Relaxed structures: Zr5AlPb2

In Zr5AlPb2, one Al atom in 4 was replaced by Ga, Ge or Sn. All runs used one cell of 32 atoms, in which the atoms and the lattice relaxed.

Zr5AlPb2 (C2/c), relaxed in r2SCAN:
{"group": "C2/c", "cell": {"a": 12.619, "b": 11.32, "c": 5.582, "beta": 116.25}, "sites": [["Al", "4e", 0, 0, 0.25], ["Pb", "8f", 0.165, 0.3359, 0.6649], ["Zr", "4e", 0, 0.4999, 0.75], ["Zr", "8f", 0.0752, 0.2129, 0.0749], ["Zr", "8f", 0.2123, 0.0762, 0.7123]]}

Zr5AlPb2 (C2/c), relaxed in PBEsol:
{"group": "C2/c", "cell": {"a": 12.506, "b": 11.239, "c": 5.49, "beta": 116.01}, "sites": [["Al", "4e", 0, 0, 0.25], ["Pb", "8f", 0.165, 0.3352, 0.6649], ["Zr", "4e", 0, 0.5, 0.75], ["Zr", "8f", 0.0755, 0.2133, 0.0752], ["Zr", "8f", 0.2132, 0.0756, 0.7132]]}

Zr5AlPb2 (C2/c), relaxed in HSE06:
{"group": "C2/c", "cell": {"a": 12.578, "b": 11.269, "c": 5.584, "beta": 116.35}, "sites": [["Al", "4e", 0, 0, 0.75], ["Pb", "8f", 0.1645, 0.3355, 0.6644], ["Zr", "4e", 0, 0.4999, 0.75], ["Zr", "8f", 0.0758, 0.2129, 0.0755], ["Zr", "8f", 0.2128, 0.0758, 0.7128]]}

Ga substituting for Al in Zr5AlPb2 (C2/c), 1 in 4, relaxed in r2SCAN:
32
Lattice="-5.6553 5.6546 -2.7866 -5.6553 -5.6546 -2.7866 -0.0009 0 11.1484" pbc="T T T"
Zr -6.512 -3.251 -2.783
Zr -8.917 -0.852 -2.786
Pb -7.521 1.862 -2.781
Zr -5.656 0.003 -1.393
Al -5.655 5.653 -1.404
Zr -4.805 -3.263 0.002
Pb -7.518 -1.862 0
Zr -2.407 -0.854 0.004
Zr -8.918 0.852 0.002
Pb -3.796 1.865 0.007
Zr -6.51 3.26 -0.002
Zr -5.656 -0.001 1.394
Ga -5.656 5.652 1.394
Zr -6.506 -3.263 2.786
Pb -3.794 -1.862 2.788
Zr -8.904 -0.854 2.784
Zr -2.393 0.852 2.786
Pb -7.516 1.865 2.781
Zr -4.801 3.26 2.79
Zr -5.655 0.003 4.181
Al -5.656 5.653 4.192
Zr -4.799 -3.251 5.572
Pb -7.517 -1.86 5.574
Zr -2.394 -0.852 5.574
Zr -8.906 0.858 5.579
Pb -3.79 1.862 5.569
Zr -6.511 3.246 5.569
Zr -5.656 0.004 6.968
Al -5.656 5.653 6.968
Pb -3.795 -1.86 8.362
Zr -2.406 0.858 8.357
Zr -4.801 3.246 8.367

Ga substituting for Al in Zr5AlPb2 (C2/c), 1 in 4, relaxed in PBEsol:
32
Lattice="-5.6169 5.6166 -2.7386 -5.6169 -5.6166 -2.7386 -0.0027 0 10.96" pbc="T T T"
Zr -6.466 -3.22 -2.735
Zr -8.852 -0.846 -2.736
Pb -7.473 1.852 -2.733
Al -5.617 -5.615 -1.374
Zr -5.617 -0.001 -1.368
Zr -4.774 -3.232 0.005
Pb -7.473 -1.855 0.001
Zr -2.395 -0.847 0.005
Zr -8.851 0.843 0.001
Pb -3.766 1.854 0.007
Zr -6.462 3.235 0.002
Zr -5.618 -0.003 1.371
Zr -6.462 -3.232 2.738
Pb -3.763 -1.855 2.742
Zr -8.84 -0.847 2.738
Zr -2.384 0.843 2.742
Pb -7.47 1.854 2.736
Zr -4.774 3.235 2.741
Al -5.619 -5.615 4.116
Zr -5.619 -0.001 4.111
Ga -0.001 0.001 4.11
Zr -4.769 -3.22 5.477
Pb -7.473 -1.854 5.481
Zr -2.384 -0.846 5.478
Zr -8.84 0.847 5.488
Pb -3.763 1.852 5.476
Zr -6.466 3.222 5.475
Zr -5.619 0 6.851
Pb -3.766 -1.854 8.221
Zr -2.398 0.847 8.215
Zr -4.773 3.222 8.227
Al -0.002 0.001 9.59

Ga substituting for Al in Zr5AlPb2 (C2/c), 1 in 4, relaxed in HSE06:
32
Lattice="-5.6299 5.6283 -2.7892 -5.6299 -5.6283 -2.7892 -0.0012 0 11.1593" pbc="T T T"
Zr -6.487 -3.226 -2.787
Zr -8.872 -0.853 -2.791
Pb -7.484 1.851 -2.786
Al -5.632 -5.625 -1.402
Zr -5.633 -0.003 -1.394
Zr -4.778 -3.234 0.001
Pb -7.486 -1.857 0
Zr -2.4 -0.853 0.003
Zr -8.866 0.847 0.002
Pb -3.782 1.852 0.006
Zr -6.481 3.239 -0.004
Ga -5.63 -5.626 1.396
Zr -5.63 -0.007 1.396
Zr -6.483 -3.234 2.79
Pb -3.775 -1.857 2.791
Zr -8.861 -0.853 2.788
Zr -2.395 0.847 2.789
Pb -7.479 1.852 2.785
Zr -4.78 3.239 2.795
Al -5.629 -5.625 4.193
Zr -5.628 -0.003 4.185
Zr -4.774 -3.226 5.578
Pb -7.483 -1.853 5.58
Zr -2.389 -0.853 5.582
Zr -8.863 0.852 5.586
Pb -3.777 1.851 5.577
Zr -6.484 3.236 5.576
Al -5.631 -5.624 6.975
Zr -5.631 -0.002 6.975
Pb -3.779 -1.853 8.371
Zr -2.399 0.852 8.365
Zr -4.778 3.236 8.375

Ge substituting for Al in Zr5AlPb2 (C2/c), 1 in 4, relaxed in r2SCAN:
32
Lattice="-5.6547 5.6534 -2.7839 -5.6547 -5.6534 -2.7839 0.0007 0 11.1341" pbc="T T T"
Zr -6.516 -3.244 -2.775
Zr -8.931 -0.851 -2.782
Pb -7.518 1.859 -2.775
Zr -5.653 0.001 -1.389
Zr -4.806 -3.275 0.003
Pb -7.517 -1.86 -0.001
Zr -2.409 -0.859 0.009
Zr -8.928 0.853 -0.006
Pb -3.795 1.861 0.009
Zr -6.508 3.271 0.003
Al -11.307 0 1.421
Zr -5.654 0 1.391
Al -0.002 0 1.361
Ge -5.654 5.652 1.391
Zr -6.503 -3.275 2.779
Pb -3.792 -1.86 2.784
Zr -8.9 -0.859 2.774
Zr -2.381 0.853 2.789
Pb -7.514 1.861 2.773
Zr -4.8 3.271 2.78
Zr -5.656 0.001 4.172
Zr -4.792 -3.244 5.558
Pb -7.514 -1.86 5.565
Zr -2.378 -0.851 5.565
Zr -8.901 0.859 5.577
Pb -3.791 1.859 5.558
Zr -6.511 3.246 5.555
Zr -5.654 0 6.958
Zr -2.407 0.859 8.339
Pb -3.794 -1.86 8.351
Zr -4.798 3.246 8.362
Al 0.001 0.001 9.742

Ge substituting for Al in Zr5AlPb2 (C2/c), 1 in 4, relaxed in PBEsol:
32
Lattice="-5.6141 5.6136 -2.7374 -5.6141 -5.6136 -2.7374 -0.0001 0 10.9498" pbc="T T T"
Zr -6.466 -3.211 -2.729
Zr -8.865 -0.84 -2.733
Pb -7.467 1.85 -2.727
Zr -5.609 0.001 -1.365
Zr -4.774 -3.25 0.005
Pb -7.467 -1.851 -0.001
Zr -2.402 -0.851 0.009
Zr -8.862 0.844 -0.007
Pb -3.762 1.854 0.011
Zr -6.458 3.248 0.006
Al -0.002 0 1.34
Al -11.226 0 1.397
Zr -5.614 0 1.369
Zr -6.454 -3.25 2.733
Pb -3.761 -1.851 2.738
Zr -8.826 -0.851 2.729
Zr -2.366 0.844 2.744
Pb -7.466 1.854 2.727
Zr -4.77 3.248 2.731
Zr -5.619 0.001 4.102
Ge 0 0 4.106
Zr -4.762 -3.211 5.467
Pb -7.466 -1.854 5.475
Zr -2.363 -0.84 5.471
Zr -8.829 0.847 5.485
Pb -3.762 1.85 5.465
Zr -6.462 3.215 5.465
Zr -5.614 -0.002 6.844
Pb -3.762 -1.854 8.213
Zr -2.399 0.847 8.203
Zr -4.766 3.215 8.223
Al 0 0 9.581

Ge substituting for Al in Zr5AlPb2 (C2/c), 1 in 4, relaxed in HSE06:
32
Lattice="-5.6288 5.6274 -2.7833 -5.6288 -5.6274 -2.7833 0.0007 0 11.1316" pbc="T T T"
Zr -6.488 -3.225 -2.774
Zr -8.886 -0.849 -2.78
Pb -7.482 1.851 -2.776
Zr -5.626 0.002 -1.391
Zr -4.781 -3.257 0.005
Pb -7.481 -1.85 -0.001
Zr -2.403 -0.856 0.011
Zr -8.884 0.851 -0.006
Pb -3.779 1.853 0.009
Zr -6.482 3.252 0.003
Zr -5.629 0 1.391
Al -0.001 -0.001 1.364
Zr -6.476 -3.257 2.778
Pb -3.776 -1.85 2.783
Zr -8.855 -0.856 2.771
Zr -2.373 0.851 2.788
Pb -7.479 1.853 2.773
Zr -4.775 3.252 2.779
Zr -5.631 0.002 4.173
Ge 0 -0.001 4.174
Al -5.627 5.627 4.202
Zr -4.769 -3.225 5.556
Pb -7.479 -1.852 5.564
Zr -2.371 -0.849 5.563
Zr -8.857 0.855 5.577
Pb -3.775 1.851 5.558
Zr -6.483 3.227 5.553
Zr -5.628 -0.002 6.957
Pb -3.777 -1.852 8.35
Zr -2.4 0.855 8.337
Zr -4.773 3.227 8.361
Al 0.001 0.001 9.74

Sn substituting for Al in Zr5AlPb2 (C2/c), 1 in 4, relaxed in r2SCAN:
32
Lattice="-5.6679 5.6676 -2.8009 -5.6679 -5.6676 -2.8009 -0.0017 0 11.2073" pbc="T T T"
Zr -6.527 -3.255 -2.804
Zr -8.883 -0.873 -2.839
Pb -7.538 1.864 -2.807
Zr -5.678 -0.002 -1.404
Zr -4.8 -3.209 -0.036
Pb -7.537 -1.874 0
Zr -2.412 -0.859 -0.002
Zr -8.878 0.862 0.036
Pb -3.808 1.862 -0.005
Zr -6.536 3.214 -0.036
Sn -5.669 -5.665 1.402
Zr -5.669 -0.007 1.402
Al -0.002 0.001 1.35
Zr -6.537 -3.209 2.84
Pb -3.8 -1.874 2.804
Zr -8.925 -0.859 2.806
Zr -2.459 0.862 2.768
Pb -7.529 1.862 2.809
Zr -4.801 3.214 2.84
Zr -5.659 -0.002 4.207
Al -5.668 -5.666 4.254
Zr -4.81 -3.255 5.607
Pb -7.533 -1.856 5.606
Zr -2.454 -0.873 5.643
Zr -8.929 0.867 5.607
Pb -3.799 1.864 5.61
Zr -6.528 3.256 5.603
Zr -5.669 0.005 7.005
Pb -3.806 -1.856 8.405
Zr -2.409 0.867 8.404
Zr -4.811 3.256 8.408
Al -0.002 0 9.806

Sn substituting for Al in Zr5AlPb2 (C2/c), 1 in 4, relaxed in PBEsol:
32
Lattice="-5.6255 5.6246 -2.7583 -5.6255 -5.6246 -2.7583 0 0 11.0332" pbc="T T T"
Zr -6.48 -3.227 -2.762
Zr -8.812 -0.863 -2.797
Pb -7.486 1.856 -2.762
Zr -5.637 0.002 -1.382
Zr -4.767 -3.182 -0.037
Pb -7.483 -1.863 -0.002
Zr -2.405 -0.846 -0.003
Zr -8.807 0.852 0.032
Pb -3.778 1.853 -0.003
Zr -6.486 3.187 -0.034
Al -0.001 -0.001 1.328
Sn -5.626 -5.622 1.379
Zr -5.626 -0.008 1.379
Zr -2.444 0.852 2.727
Zr -6.484 -3.182 2.795
Pb -3.768 -1.863 2.76
Zr -8.846 -0.846 2.761
Pb -7.473 1.853 2.761
Zr -4.765 3.187 2.793
Zr -5.614 0.002 4.141
Al -5.624 5.624 4.189
Zr -4.771 -3.227 5.52
Pb -7.475 -1.845 5.518
Zr -8.851 0.859 5.517
Pb -3.765 1.856 5.521
Zr -6.48 3.218 5.516
Zr -2.439 -0.863 5.555
Zr -5.626 0.009 6.896
Al -5.626 5.621 6.896
Pb -3.776 -1.845 8.274
Zr -2.4 0.859 8.275
Zr -4.771 3.218 8.276

Sn substituting for Al in Zr5AlPb2 (C2/c), 1 in 4, relaxed in HSE06:
32
Lattice="-5.6415 5.6405 -2.7994 -5.6415 -5.6405 -2.7994 -0.0016 0 11.2009" pbc="T T T"
Zr -6.497 -3.234 -2.799
Zr -8.838 -0.872 -2.835
Pb -7.503 1.855 -2.807
Zr -5.654 -0.003 -1.408
Zr -4.776 -3.189 -0.032
Pb -7.502 -1.864 -0.001
Zr -2.404 -0.857 0.001
Zr -8.834 0.859 0.033
Pb -3.79 1.851 -0.008
Zr -6.507 3.194 -0.034
Sn -5.642 -5.639 1.401
Zr -5.642 -0.008 1.401
Al -0.002 0.002 1.354
Zr -6.508 -3.189 2.834
Pb -3.782 -1.864 2.803
Zr -8.88 -0.857 2.801
Zr -2.451 0.859 2.769
Pb -7.494 1.851 2.809
Zr -4.778 3.194 2.836
Al -5.641 -5.638 4.247
Zr -5.631 -0.003 4.21
Zr -4.787 -3.234 5.601
Pb -7.5 -1.847 5.603
Zr -2.446 -0.872 5.636
Zr -8.887 0.864 5.606
Pb -3.781 1.855 5.609
Zr -6.498 3.239 5.599
Al -5.643 -5.637 7.001
Zr -5.643 0.005 7.001
Pb -3.786 -1.847 8.4
Zr -2.399 0.864 8.397
Zr -4.788 3.239 8.404
